Relaxed point defects in Ga2Se3 (Cc)

Each is one defect in a periodic cell, named by the atoms that it adds and removes. Nearby atoms may have rearranged, and its site needn't be the most stable one. Unless it was free, the lattice is the bulk crystal's, which may come from another functional.

One interstitial Pd atom (Ga28PdSe42), relaxed in r2SCAN with the lattice free:
71
Lattice="0.0295 -11.8899 0.0533 11.3306 -0.0573 6.3183 -0.9086 17.7794 12.6379" pbc="T T T"
Ga 0.034 -10.902 0.075
Se 0.223 -7.003 2.311
Se 3.509 -1.04 2.317
Se 0.274 0.922 2.449
Se 3.563 -9 2.51
Se 3.668 -5.007 2.457
Se 0.158 -3.047 2.502
Ga 2.36 -6.952 3.227
Ga 2.522 -2.969 3.222
Se 2.446 0.977 5.45
Se 9.204 -10.927 5.495
Se 5.83 -4.97 5.504
Se 9.192 -2.965 5.636
Se 5.967 -0.977 5.607
Se 5.835 2.981 5.644
Se 2.655 4.956 5.596
Se 9.379 -6.942 5.715
Se 2.473 -2.947 5.678
Ga 4.599 0.955 6.318
Ga 1.394 2.926 6.28
Ga 1.3 6.86 6.316
Ga 8.232 -9 6.41
Ga 8.008 -4.997 6.362
Ga 4.846 -3.023 6.372
Se 4.748 4.876 8.643
Se 1.39 -1.08 8.713
Se 8.107 -1.059 8.678
Se 8.281 -5.067 8.8
Se 4.78 -3.092 8.831
Se 4.874 0.893 8.761
Se 1.397 2.85 8.767
Se 8.186 2.894 8.786
Se 1.529 6.799 8.771
Ga 7.148 -3.021 9.521
Ga 3.586 -1.052 9.509
Ga 10.29 -1.06 9.528
Ga 3.731 2.945 9.513
Ga 0.194 4.856 9.504
Ga 6.928 4.878 9.486
Ga 0.414 8.843 9.53
Ga 10.549 2.958 9.624
Se 7.034 1.218 11.435
Se 10.451 6.753 11.795
Se 3.683 6.922 11.772
Se 0.288 12.853 11.791
Se 7.193 4.959 11.937
Se 7.141 8.819 11.936
Se 3.788 10.919 11.931
Se 10.49 -1.031 11.997
Se 10.426 2.824 11.983
Se 3.646 3.029 11.976
Se 0.459 4.952 11.955
Se 0.338 8.911 11.981
Ga 9.534 8.719 12.645
Ga 6.006 2.946 12.684
Ga 5.837 6.851 12.659
Ga 2.693 8.828 12.709
Ga 2.456 12.882 12.663
Ga -0.683 14.799 12.679
Pd 6.315 11.147 12.761
Ga 8.584 0.219 12.915
Se 9.342 4.799 14.981
Se 6.137 6.774 15.1
Se 9.379 8.707 15.118
Se 9.44 12.682 15.056
Se 5.972 14.676 15.074
Se 5.987 10.847 15.232
Ga 8.336 14.756 15.815
Ga 4.774 16.72 15.806
Ga 4.997 8.786 15.889
Ga 8.248 10.735 15.939
